Relaxed structures from a DFT study of an O vacancy holding one H in amorphous Ga-Zn oxide (Ga:Zn = 5:1)

They can include metastable forms and reference structures, such as a clean host or a free molecule. Learned potentials proposed many of the starting structures, and made any amorphous part.

A periodic cell (Ga60HO101Zn12, charge +1), relaxed in r2SCAN:
174
Lattice="12.8622 0 0 0 12.8622 0 0 0 12.8622" pbc="T T T"
O 2.534 2.032 0.003
O 12.234 6.564 0.104
O 9.562 8.312 0.068
O 10.528 1.146 0.283
O 2.114 5.679 0.327
Ga 2.433 9.932 0.392
O 7.781 1.178 0.545
O 7.984 5.611 0.546
O 6.647 8.392 0.474
O 4.933 6.034 0.637
O 1.041 8.726 0.767
O 2.422 11.765 0.819
Ga 8.147 7.37 0.907
O 3.789 8.813 0.996
Ga 9.809 9.962 0.964
O 5.582 11.129 1.104
O 0.384 0.406 1.169
O 0.384 3.86 1.389
O 10.5 4.695 1.401
Ga 12.217 5.419 1.608
Ga 3.473 5.548 1.587
Ga 11.534 0.732 1.75
O 4.53 1.114 1.774
Ga 6.6 9.753 1.81
O 8.286 10.557 1.817
Ga 7.473 1.805 2.225
Zn 12.643 8.393 2.213
O 3.244 3.823 2.348
O 10.968 9.38 2.274
Zn 4.636 12.159 2.44
Ga 1.597 12.52 2.445
O 6.18 3.14 2.462
O 10.789 12.128 2.465
O 8.409 7.857 2.65
Ga 1.456 3.23 2.723
Ga 10.297 3.501 2.803
Ga 4.515 2.569 2.891
Zn 4.024 8.305 2.93
O 8.539 3.17 2.951
O 12.693 6.575 2.958
O 11.386 2.038 3.064
O 3.13 6.562 3.075
O 0.671 11.075 3.096
Zn 8.984 11.849 3.141
O 5.865 8.831 3.224
O 1.657 1.519 3.296
O 5.922 5.917 3.294
O 7.649 0.364 3.359
Ga 7.175 4.438 3.509
Ga 11.694 10.88 3.579
O 3.001 12.255 3.682
Ga 9.571 8.758 3.859
Ga 6.981 7.433 4.006
O 5.504 11.611 4.14
O 1.125 4.308 4.228
O 12.71 9.094 4.2
O 3.213 9.552 4.187
O 10.804 4.42 4.319
O 9.983 10.529 4.346
O 8.163 5.753 4.375
Ga 1.467 9.956 4.422
Ga 2.166 5.849 4.466
Ga 2.804 0.918 4.678
O 4.279 2.012 4.683
O 10.591 7.443 4.715
Zn 11.288 1.279 4.91
Ga 12.452 7.351 4.916
Ga 6.835 12.573 4.889
O 6.104 3.996 5.043
Ga 5.152 5.57 4.977
O 12.039 12.3 5.046
Ga 9.795 5.826 5.07
O 8.096 8.557 5.053
Ga 12.402 4.207 5.233
Ga 4.448 10.521 5.162
O 1.468 7.3 5.287
O 9.634 0.695 5.664
O 3.472 5.212 5.662
O 5.706 7.133 5.668
O 7.868 11.438 5.89
Zn 9.925 11.659 6.046
Ga 5.602 2.6 6.053
O 12.406 2.583 6.061
O 12.353 5.781 6.088
O 1.759 0.84 6.189
O 6.563 1.016 6.183
Ga 7.368 9.709 6.243
O 1.266 10.598 6.184
Ga 0.503 12.309 6.282
O 5.543 9.612 6.36
O 3.783 11.492 6.64
Ga 8.37 1.311 6.821
O 8.018 3.083 6.877
O 9.91 5.602 6.914
O 3.071 8.596 7.03
Ga 0.995 2.265 7.148
Ga 4.831 7.933 7.11
O 12.486 8.034 7.073
Ga 1.484 7.619 7.173
O 10.634 10.301 7.192
Ga 3.466 4.92 7.533
O 4.814 3.331 7.553
Ga 11.386 6.601 7.643
Zn 12.451 10.031 7.649
Ga 2.565 10.295 7.64
Ga 9.063 4.213 7.746
O 2.132 3.587 7.816
O 7.855 9.125 7.934
O -0.001 12.095 8
Ga 4.951 11.726 8.101
O 1.999 6.184 8.212
O 4.714 6.199 8.151
O 8.872 0.471 8.395
Ga 9.605 9.43 8.372
O 4.554 0.533 8.678
O 1.168 9.405 8.689
O 10.107 7.672 8.776
O 6.553 11.243 8.804
O 0.737 1.731 8.899
O 10.173 3.244 8.886
O 5.101 8.607 8.903
O 8.149 5.266 9.002
Ga 4.955 2.268 9.074
O 12.133 5.714 9.097
O 3.546 10.888 9.163
Ga 9.843 1.548 9.508
Ga 6.685 9.47 9.468
Ga 1.947 2.946 9.618
Ga 0.108 0.005 9.676
Ga 1.001 5.93 9.734
Zn 8.042 12.104 9.734
O 6.617 2.504 9.837
Ga 5.361 6.856 9.842
Ga 8.754 6.864 9.756
O 9.432 10.524 9.866
Ga 7.076 4.268 10.087
Zn 11.088 4.52 10.079
Zn 3.437 0.125 10.236
O 3.549 2.418 10.245
O 7.213 7.75 10.187
O 11.392 0.901 10.329
Ga 3.943 9.47 10.406
Ga 0.689 9.414 10.503
O 12.555 11.132 10.482
O 1.276 4.323 10.659
O 5.785 5.319 10.766
O 1.1 7.423 10.83
O 1.607 0.105 10.86
O 8.8 1.188 11.009
Ga 10.88 10.595 10.986
O 4.253 7.699 11.142
O 5.554 10.103 11.087
O 9.868 6.154 11.19
O 11.729 8.906 11.181
O 2.336 9.832 11.392
O 8.062 3.806 11.634
O 10.844 3.696 11.74
O 7.589 11.923 11.679
O 4.666 0.101 11.807
Ga 7.285 2.097 11.755
Ga 11.544 2.008 11.867
Ga 10.935 7.476 11.986
H 0.223 2.158 12.069
Ga 5.869 11.569 12.182
Ga 9.031 0.005 12.507
O 5.704 2.837 12.492
Ga 1.633 0.392 12.646
Zn 1.544 3.806 12.575
Ga 9.44 4.71 12.566
Ga 1.168 7.145 12.648
O 10.188 11.285 12.57
Zn 6.202 4.784 12.733
Ga 4.365 1.641 12.824
Ga 4.96 7.776 12.843

A periodic cell (Ga60HO101Zn12, charge +1), relaxed in HSE06:
174
Lattice="12.8622 0 0 0 12.8622 0 0 0 12.8622" pbc="T T T"
O 12.232 6.572 0.099
O 9.572 8.318 0.076
O 10.539 1.135 0.279
O 2.124 5.687 0.314
Ga 2.434 9.93 0.389
O 7.999 5.628 0.533
O 6.653 8.39 0.475
O 7.797 1.194 0.558
O 4.936 6.039 0.644
O 1.055 8.716 0.76
O 2.4 11.759 0.814
Ga 8.157 7.378 0.908
O 3.798 8.825 0.997
Ga 9.809 9.968 0.966
O 5.596 11.133 1.104
O 0.382 0.408 1.175
O 0.396 3.878 1.387
O 10.504 4.683 1.395
Ga 12.21 5.418 1.592
Ga 3.472 5.552 1.579
Ga 11.531 0.732 1.751
O 4.524 1.119 1.78
Ga 6.599 9.748 1.805
O 8.287 10.538 1.826
Ga 7.484 1.802 2.241
Zn 12.646 8.407 2.196
O 3.249 3.827 2.342
O 10.977 9.399 2.266
Zn 4.647 12.164 2.447
Ga 1.593 12.513 2.439
O 6.188 3.121 2.502
O 10.788 12.132 2.468
Ga 1.462 3.239 2.716
O 8.421 7.847 2.652
Ga 10.296 3.505 2.805
Ga 4.513 2.571 2.89
O 12.67 6.58 2.937
Zn 4.019 8.316 2.936
O 8.543 3.171 2.958
O 11.368 2.034 3.061
O 3.132 6.561 3.064
O 0.667 11.08 3.109
Zn 8.984 11.837 3.139
O 5.873 8.816 3.211
O 1.654 1.531 3.284
O 5.934 5.903 3.325
O 7.649 0.354 3.364
Ga 7.183 4.423 3.54
Ga 11.691 10.883 3.573
O 2.993 12.269 3.671
Ga 9.569 8.754 3.865
Ga 6.989 7.425 3.999
O 1.13 4.316 4.218
O 12.728 9.078 4.187
O 3.207 9.564 4.198
O 5.486 11.625 4.164
O 10.814 4.426 4.311
O 9.992 10.518 4.343
O 8.175 5.747 4.384
Ga 1.462 9.965 4.429
Ga 2.201 5.832 4.461
Ga 2.786 0.928 4.664
O 4.262 2.019 4.679
O 10.594 7.443 4.71
Ga 12.459 7.319 4.849
Zn 11.284 1.275 4.916
Ga 6.836 12.569 4.895
Ga 5.186 5.563 5.014
O 8.09 8.554 5.046
O 12.042 12.298 5.049
O 6.121 3.987 5.073
Ga 9.806 5.827 5.074
Ga 12.41 4.212 5.225
Ga 4.437 10.528 5.181
O 1.467 7.267 5.269
O 9.634 0.686 5.681
O 3.494 5.205 5.663
O 5.716 7.128 5.695
O 7.862 11.419 5.875
Ga 5.579 2.583 6.047
Zn 9.922 11.644 6.045
O 12.416 2.595 6.055
O 12.343 5.792 6.064
O 1.748 0.841 6.175
O 6.57 1.022 6.173
Ga 7.355 9.696 6.239
O 1.262 10.599 6.189
Ga 0.5 12.306 6.289
O 5.534 9.599 6.353
O 3.773 11.471 6.666
Ga 8.372 1.315 6.822
O 8.046 3.083 6.878
O 9.922 5.602 6.915
O 3.053 8.577 7.039
Ga 0.994 2.26 7.145
Ga 1.48 7.58 7.138
Ga 4.818 7.927 7.116
O 12.508 8.025 7.099
O 10.633 10.301 7.209
Ga 3.465 4.911 7.534
O 4.808 3.313 7.552
Ga 11.393 6.609 7.637
Zn 12.455 10.023 7.641
Ga 9.075 4.217 7.746
Ga 2.553 10.274 7.656
O 2.135 3.578 7.806
O 7.855 9.128 7.926
O 12.854 12.109 8
Ga 4.931 11.713 8.128
O 1.992 6.167 8.2
O 4.702 6.19 8.16
O 8.854 0.487 8.408
Ga 9.599 9.428 8.375
O 4.564 0.524 8.697
O 1.158 9.443 8.709
O 10.1 7.672 8.769
O 6.543 11.223 8.794
O 0.74 1.734 8.893
O 10.176 3.242 8.882
O 5.095 8.595 8.903
O 8.159 5.257 9.008
Ga 4.958 2.262 9.075
O 12.134 5.716 9.089
O 3.544 10.866 9.172
Ga 9.837 1.555 9.51
Ga 6.677 9.457 9.453
Ga 1.942 2.951 9.607
Ga 0.1 0.01 9.675
Ga 0.998 5.936 9.725
Ga 8.755 6.861 9.748
Zn 8.029 12.093 9.718
Ga 5.358 6.853 9.843
O 6.607 2.513 9.851
O 9.431 10.52 9.868
Ga 7.078 4.268 10.087
Zn 11.094 4.513 10.067
O 3.541 2.415 10.227
O 7.212 7.745 10.166
Zn 3.43 0.16 10.254
O 11.393 0.921 10.321
Ga 3.948 9.47 10.417
Ga 0.686 9.436 10.508
O 12.541 11.146 10.496
O 1.282 4.327 10.644
O 5.791 5.322 10.76
O 1.094 7.422 10.823
O 1.593 0.111 10.863
O 8.815 1.225 11.025
Ga 10.872 10.599 10.989
O 4.269 7.706 11.149
O 5.559 10.108 11.084
O 9.869 6.169 11.187
O 11.729 8.917 11.186
O 2.336 9.821 11.397
O 8.053 3.82 11.641
O 10.842 3.703 11.736
O 7.571 11.976 11.663
O 4.655 0.098 11.824
Ga 7.29 2.109 11.769
Ga 11.532 2.013 11.865
Ga 10.936 7.486 11.982
H 0.216 2.15 12.074
Ga 5.867 11.572 12.178
Ga 9.028 0.022 12.499
O 5.706 2.832 12.506
Ga 1.621 0.398 12.647
Zn 1.554 3.812 12.565
Ga 9.443 4.72 12.556
Ga 1.167 7.143 12.634
O 10.159 11.286 12.564
Zn 6.207 4.795 12.723
Ga 4.366 1.638 12.835
O 2.536 2.029 12.856
Ga 4.964 7.779 12.851

A periodic cell (Ga60HO101Zn12, net moment 1 μB), relaxed in r2SCAN:
174
Lattice="12.8622 0 0 0 12.8622 0 0 0 12.8622" pbc="T T T"
Ga 4.234 1.716 0.145
O 12.269 6.544 0.056
O 9.617 8.331 0.082
O 10.541 1.15 0.256
O 2.588 2.53 0.442
O 2.224 5.736 0.366
O 6.708 8.358 0.448
O 7.78 1.164 0.548
O 8.027 5.614 0.515
Ga 2.518 9.869 0.548
O 5.022 5.983 0.625
O 1.075 8.701 0.794
Ga 8.209 7.355 0.91
O 0.35 0.193 1.002
O 3.863 8.698 1.046
Ga 9.836 9.976 1.022
O 5.693 11.105 1.062
O 0.388 3.901 1.297
O 10.52 4.674 1.345
O 2.813 11.518 1.334
Ga 12.234 5.416 1.593
Ga 3.593 5.532 1.624
Ga 11.538 0.623 1.7
Ga 6.623 9.702 1.785
O 4.489 1.081 1.914
O 8.307 10.477 1.901
Ga 7.488 1.767 2.234
Ga 1.713 3.043 2.245
Zn 12.732 8.498 2.276
O 10.965 9.333 2.327
Zn 4.527 12.033 2.29
O 10.706 12.077 2.447
Ga 1.575 12.471 2.39
O 6.21 3.078 2.518
O 3.397 3.912 2.591
Ga 10.336 3.441 2.713
O 8.457 7.762 2.671
O 8.579 3.124 2.942
O 12.698 6.611 2.909
O 0.538 10.999 2.884
O 11.389 1.954 2.998
Ga 4.564 2.533 3.042
Zn 4.041 8.311 3.024
O 1.733 1.421 3.134
O 3.244 6.533 3.116
O 5.911 8.81 3.221
Zn 8.93 11.811 3.221
O 5.99 5.868 3.285
O 7.598 0.329 3.368
Ga 7.215 4.377 3.556
Ga 11.663 10.866 3.588
Ga 9.591 8.726 3.863
O 1.154 4.171 4.038
Ga 7.008 7.389 4.002
O 5.253 11.736 4.122
O 2.496 12.058 4.12
O 10.845 4.414 4.193
O 12.806 9.122 4.265
O 3.171 9.513 4.266
Ga 2.205 5.649 4.358
Ga 1.493 10.249 4.393
O 9.983 10.499 4.383
O 8.184 5.682 4.451
Ga 2.654 0.901 4.723
O 10.635 7.434 4.717
O 4.198 1.914 4.783
Ga 12.521 7.315 4.792
Zn 11.287 1.267 4.871
Ga 5.123 5.549 4.924
Ga 6.687 12.574 4.851
O 6.031 3.933 5.028
Ga 12.474 4.192 5.047
Ga 9.866 5.791 5.021
O 12.073 12.299 5.016
O 8.108 8.513 5.062
O 1.52 7.122 5.185
Ga 4.335 10.579 5.215
O 5.66 7.116 5.632
O 9.636 0.674 5.657
O 3.481 5.131 5.659
O 7.797 11.419 5.746
O 12.336 2.634 6.011
O 12.345 5.746 5.981
Zn 9.894 11.649 6.041
Ga 5.536 2.569 6.096
O 6.533 1.002 6.188
Ga 7.327 9.701 6.186
O 1.653 0.913 6.269
O 5.504 9.605 6.3
O 1.188 10.617 6.283
Ga 0.447 12.339 6.359
Ga 8.352 1.303 6.787
O 3.729 11.482 6.75
O 8.008 3.078 6.853
O 9.934 5.585 6.877
Ga 1.535 7.47 6.995
Ga 0.894 2.372 7.135
Ga 4.802 7.944 7.08
O 12.589 7.978 7.094
O 3.012 8.583 7.088
O 10.635 10.275 7.144
Ga 3.492 4.905 7.526
O 4.803 3.32 7.613
Ga 11.416 6.578 7.561
Zn 12.447 9.946 7.562
Ga 9.068 4.212 7.701
Ga 2.493 10.273 7.726
O 2.135 3.593 7.803
O 7.855 9.199 7.898
O 12.674 12.183 8.046
O 4.727 6.205 8.124
O 2.03 6.166 8.192
Ga 4.861 11.749 8.221
Ga 9.612 9.435 8.348
O 8.853 0.496 8.384
O 10.113 7.675 8.713
O 4.465 0.542 8.836
O 10.174 3.252 8.845
O 1.05 9.61 8.823
O 6.527 11.279 8.775
O 0.604 1.896 8.9
O 5.115 8.607 8.875
O 8.167 5.257 8.983
O 12.141 5.735 9.052
Ga 4.89 2.285 9.154
O 3.513 10.833 9.232
Ga 6.678 9.496 9.426
Ga 9.808 1.585 9.515
Ga 0.06 0.183 9.622
Ga 1.897 3.017 9.607
Ga 0.995 6.009 9.692
Ga 8.779 6.866 9.72
Zn 8.023 12.132 9.707
Ga 5.392 6.868 9.807
O 9.489 10.563 9.832
O 6.57 2.504 9.862
Zn 11.117 4.52 10.026
Ga 7.083 4.262 10.061
O 7.24 7.769 10.134
O 11.343 0.944 10.35
O 3.465 2.484 10.318
Zn 3.364 0.277 10.449
Ga 3.967 9.469 10.461
O 1.253 4.419 10.619
Ga 0.733 9.374 10.603
O 5.793 5.323 10.725
O 12.577 11.312 10.842
O 1.507 0.232 10.862
O 1.145 7.444 10.856
O 8.755 1.227 10.999
Ga 10.861 10.613 11.025
O 4.309 7.702 11.144
O 5.583 10.144 11.066
O 9.887 6.186 11.16
O 11.749 8.939 11.151
O 2.38 9.837 11.504
O 8.015 3.806 11.642
O 7.588 11.956 11.638
O 10.798 3.695 11.668
Ga 7.22 2.087 11.773
Ga 11.596 2.061 11.888
O 4.618 0.171 11.953
Ga 10.968 7.486 11.98
H 0.257 2.213 12.064
Ga 5.87 11.62 12.167
Ga 0.863 12.077 12.282
Ga 9.032 0.043 12.483
O 5.666 2.808 12.548
Zn 1.589 3.957 12.479
Ga 9.448 4.711 12.525
O 10.147 11.287 12.597
Zn 6.245 4.732 12.708
Ga 1.211 7.133 12.689
Ga 5.02 7.716 12.85

A periodic cell (Ga60HO101Zn12, net moment 1 μB), relaxed in HSE06:
174
Lattice="12.8622 0 0 0 12.8622 0 0 0 12.8622" pbc="T T T"
O 12.268 6.55 0.054
O 9.625 8.332 0.089
O 10.551 1.132 0.246
Ga 4.247 1.718 0.154
O 2.234 5.751 0.349
O 2.601 2.535 0.428
O 6.711 8.352 0.449
O 8.044 5.624 0.507
Ga 2.518 9.866 0.546
O 7.798 1.181 0.56
O 5.024 5.986 0.638
O 1.083 8.694 0.794
Ga 8.217 7.36 0.91
O 0.342 0.18 1.01
O 3.868 8.704 1.044
Ga 9.831 9.977 1.024
O 5.707 11.105 1.059
O 0.409 3.916 1.291
O 10.53 4.661 1.341
O 2.812 11.5 1.352
Ga 12.235 5.414 1.582
Ga 3.584 5.537 1.62
Ga 11.534 0.623 1.699
Ga 6.621 9.694 1.78
O 4.487 1.085 1.916
O 8.305 10.458 1.908
Ga 7.498 1.766 2.249
Ga 1.727 3.031 2.211
Zn 12.729 8.506 2.272
O 10.966 9.347 2.323
Zn 4.534 12.032 2.284
O 10.702 12.079 2.447
Ga 1.571 12.458 2.389
O 6.216 3.061 2.563
O 3.397 3.909 2.573
Ga 10.334 3.446 2.719
O 8.466 7.757 2.67
O 8.58 3.13 2.946
O 12.68 6.613 2.893
O 0.534 10.995 2.897
O 11.37 1.95 2.993
Ga 4.557 2.534 3.037
Zn 4.036 8.314 3.028
O 1.739 1.422 3.113
O 3.232 6.534 3.105
O 5.915 8.792 3.209
Zn 8.928 11.798 3.216
O 5.997 5.858 3.321
O 7.601 0.323 3.371
Ga 7.22 4.367 3.587
Ga 11.659 10.875 3.582
Ga 9.593 8.724 3.864
O 1.161 4.179 4.043
Ga 7.019 7.383 3.994
O 5.242 11.746 4.135
O 2.479 12.068 4.124
O 10.852 4.417 4.192
O 12.82 9.106 4.259
O 3.17 9.526 4.269
Ga 2.228 5.638 4.359
Ga 1.488 10.246 4.398
O 9.992 10.493 4.381
O 8.199 5.68 4.451
Ga 2.64 0.911 4.706
O 10.637 7.435 4.711
O 4.185 1.923 4.776
Ga 12.524 7.3 4.762
Zn 11.284 1.267 4.877
Ga 6.689 12.57 4.851
Ga 12.482 4.2 5.042
Ga 5.161 5.546 4.971
Ga 9.878 5.793 5.026
O 8.104 8.516 5.05
O 12.079 12.301 5.014
O 6.053 3.931 5.066
O 1.515 7.094 5.185
Ga 4.327 10.588 5.225
O 9.638 0.667 5.673
O 3.502 5.134 5.66
O 5.678 7.115 5.666
O 7.79 11.405 5.732
O 12.344 2.646 6.005
O 12.327 5.755 5.968
Zn 9.889 11.638 6.04
Ga 5.516 2.553 6.088
O 6.539 1.007 6.175
Ga 7.315 9.692 6.179
O 1.646 0.923 6.252
O 5.495 9.602 6.294
O 1.187 10.618 6.282
Ga 0.455 12.34 6.352
Ga 8.353 1.306 6.787
O 3.723 11.469 6.768
O 8.034 3.076 6.853
O 9.938 5.588 6.88
Ga 1.53 7.454 6.985
Ga 0.893 2.37 7.13
Ga 4.795 7.943 7.087
O 12.598 7.971 7.115
O 3.001 8.569 7.092
O 10.633 10.285 7.168
Ga 3.489 4.901 7.525
Zn 12.45 9.941 7.548
O 4.793 3.296 7.608
Ga 11.418 6.582 7.561
Ga 9.072 4.218 7.702
Ga 2.486 10.256 7.731
O 2.133 3.594 7.792
O 7.854 9.203 7.888
O 12.684 12.202 8.035
O 4.713 6.195 8.136
O 2.022 6.158 8.186
Ga 4.844 11.735 8.243
O 8.833 0.511 8.395
Ga 9.604 9.434 8.351
O 10.104 7.676 8.71
O 10.17 3.253 8.844
O 1.04 9.63 8.831
O 6.514 11.261 8.769
O 4.476 0.528 8.861
O 0.609 1.902 8.892
O 5.113 8.593 8.874
O 8.172 5.252 8.988
O 12.14 5.74 9.052
Ga 4.895 2.274 9.152
O 3.511 10.802 9.231
Ga 6.672 9.483 9.411
Ga 9.8 1.591 9.514
Ga 0.054 0.192 9.613
Ga 1.896 3.025 9.591
Ga 0.992 6.012 9.686
Ga 8.779 6.864 9.717
Zn 8.008 12.123 9.693
Ga 5.391 6.865 9.808
O 9.481 10.554 9.837
O 6.561 2.515 9.876
Zn 11.118 4.511 10.015
Ga 7.085 4.263 10.067
O 7.241 7.767 10.116
O 11.344 0.968 10.333
O 3.46 2.483 10.296
Zn 3.353 0.31 10.469
Ga 3.971 9.466 10.474
O 1.262 4.423 10.605
Ga 0.731 9.377 10.604
O 5.805 5.33 10.728
O 12.551 11.327 10.845
O 1.492 0.224 10.853
O 1.134 7.445 10.851
O 8.769 1.257 11.013
Ga 10.85 10.613 11.03
O 4.325 7.707 11.149
O 5.583 10.151 11.062
O 9.887 6.199 11.16
O 11.75 8.947 11.158
O 2.379 9.823 11.506
O 8.017 3.817 11.645
O 7.564 12.011 11.624
O 10.804 3.704 11.668
Ga 7.233 2.099 11.786
Ga 11.585 2.063 11.883
O 4.606 0.171 11.969
Ga 10.969 7.492 11.978
H 0.251 2.191 12.079
Ga 5.863 11.624 12.164
Ga 0.843 12.079 12.275
Ga 9.027 0.055 12.478
Zn 1.608 3.974 12.469
Ga 9.455 4.718 12.52
O 5.679 2.807 12.564
O 10.114 11.281 12.591
Zn 6.25 4.745 12.705
Ga 1.206 7.137 12.681
Ga 5.021 7.714 12.858

A periodic cell (Ga60HO101Zn12, charge -1), relaxed in r2SCAN:
174
Lattice="12.8622 0 0 0 12.8622 0 0 0 12.8622" pbc="T T T"
Ga 4.269 1.614 0.005
O 2.498 2.261 0.05
O 12.29 6.553 0.082
O 9.609 8.29 0.109
O 10.496 1.131 0.276
O 6.704 8.297 0.445
O 7.751 1.147 0.516
O 8.047 5.535 0.546
O 2.202 5.858 0.536
Ga 2.527 9.886 0.508
O 4.993 5.947 0.617
O 1.056 8.777 0.838
Ga 8.215 7.291 0.909
O 3.833 8.648 1.03
Ga 9.86 9.949 0.978
O 5.689 11.055 1.034
O 0.405 0.35 1.149
O 2.811 11.505 1.287
O 0.471 3.916 1.35
O 10.571 4.677 1.369
Ga 12.27 5.444 1.617
Ga 11.533 0.673 1.72
Ga 3.614 5.568 1.711
O 4.425 1.04 1.801
Ga 6.654 9.671 1.758
O 8.33 10.468 1.862
Ga 7.496 1.777 2.201
Zn 12.724 8.451 2.334
O 10.963 9.327 2.325
Zn 4.511 11.99 2.255
O 3.314 3.834 2.414
Ga 1.603 12.457 2.364
O 6.178 3.044 2.522
O 10.739 12.099 2.455
Ga 1.511 3.224 2.673
O 8.446 7.747 2.665
Ga 10.324 3.494 2.764
Ga 4.502 2.481 2.926
O 8.558 3.152 2.932
O 0.554 11.008 2.887
O 11.393 2.008 3.033
O 12.78 6.586 2.969
Zn 4.062 8.321 2.99
O 1.776 1.503 3.194
O 5.989 5.86 3.232
O 5.926 8.804 3.205
Zn 8.95 11.811 3.176
O 7.624 0.335 3.335
O 3.342 6.478 3.289
Ga 7.177 4.375 3.565
Ga 11.673 10.873 3.59
Ga 9.587 8.734 3.83
Ga 7.006 7.371 4.009
O 2.58 12.069 4.012
O 5.294 11.718 4.075
O 1.103 4.259 4.209
O 3.192 9.52 4.215
O 10.81 4.403 4.305
O 12.763 9.172 4.283
Ga 1.51 10.235 4.357
O 9.973 10.511 4.367
O 8.161 5.686 4.462
Ga 2.093 5.817 4.499
Ga 2.728 0.874 4.695
O 4.241 1.917 4.707
O 10.616 7.428 4.708
Ga 5.004 5.577 4.833
Ga 6.705 12.589 4.819
Zn 11.297 1.267 4.892
O 5.978 3.994 5.022
Ga 12.459 7.449 5.03
O 8.115 8.515 5.044
O 12.082 12.303 5.005
Ga 9.823 5.812 5.084
Ga 12.395 4.199 5.243
Ga 4.389 10.551 5.174
O 1.46 7.277 5.32
O 5.64 7.093 5.583
O 9.636 0.682 5.655
O 3.404 5.162 5.689
O 7.79 11.434 5.748
Zn 9.877 11.65 6.044
O 6.535 1.029 6.141
Ga 5.526 2.599 6.063
O 12.38 2.581 6.088
O 12.354 5.766 6.118
O 1.706 0.868 6.197
Ga 7.349 9.706 6.175
O 1.261 10.621 6.222
O 5.533 9.578 6.268
Ga 0.483 12.323 6.32
O 3.801 11.496 6.695
Ga 8.344 1.312 6.781
O 7.998 3.09 6.841
O 9.935 5.581 6.933
O 3.082 8.612 7.01
Ga 4.826 7.915 7.06
O 12.466 8.04 7.062
Ga 0.99 2.268 7.174
Ga 1.491 7.665 7.182
O 10.6 10.269 7.15
O 4.712 3.294 7.566
Ga 3.409 4.93 7.555
Ga 2.561 10.288 7.648
Ga 9.059 4.196 7.741
Ga 11.407 6.576 7.697
Zn 12.432 10.048 7.657
O 2.002 3.67 7.86
O 7.84 9.156 7.877
O 12.726 12.066 7.995
O 4.717 6.182 8.121
O 2.014 6.264 8.232
Ga 4.895 11.748 8.205
Ga 9.589 9.405 8.348
O 8.838 0.459 8.355
O 1.161 9.383 8.7
O 4.468 0.522 8.805
O 0.994 1.485 8.822
O 10.18 3.174 8.797
O 10.086 7.656 8.761
O 6.543 11.25 8.773
O 5.109 8.589 8.855
O 8.14 5.234 8.996
Ga 4.811 2.283 9.124
O 12.163 5.824 9.215
O 3.51 10.833 9.191
Ga 6.677 9.462 9.417
Ga 9.841 1.508 9.489
Ga 1.738 3.052 9.682
Zn 8.041 12.093 9.714
Ga 0.124 12.845 9.684
O 6.509 2.496 9.836
Ga 1.064 6.061 9.789
Ga 8.774 6.817 9.777
Ga 5.375 6.853 9.801
O 9.444 10.511 9.839
H 0.001 3.232 9.919
Zn 11.505 4.142 9.892
Ga 7.042 4.241 10.059
O 7.226 7.742 10.126
O 11.381 0.871 10.297
O 3.384 2.43 10.259
Zn 3.282 0.26 10.37
Ga 3.944 9.47 10.449
Ga 0.736 9.449 10.549
O 12.565 11.094 10.458
O 1.742 4.646 10.741
O 5.79 5.328 10.752
O 1.175 7.538 10.904
O 1.502 0.128 11.032
O 8.745 1.17 10.961
O 5.583 10.104 11.042
Ga 10.885 10.563 10.973
O 4.293 7.696 11.13
O 9.819 6.187 11.237
O 11.732 8.889 11.188
O 2.387 9.871 11.491
O 10.814 3.639 11.641
O 8.004 3.772 11.62
Ga 7.215 2.057 11.731
O 7.622 11.888 11.656
O 4.672 0.112 11.83
Ga 11.645 2.008 11.885
Ga 10.96 7.447 11.986
Ga 5.889 11.572 12.137
Ga 0.986 1.243 12.43
Ga 9.047 0.014 12.477
O 5.652 2.787 12.525
Ga 9.479 4.671 12.466
Zn 1.78 4.095 12.597
O 10.199 11.258 12.559
Zn 6.266 4.712 12.724
Ga 1.202 7.222 12.719
Ga 5.008 7.683 12.831
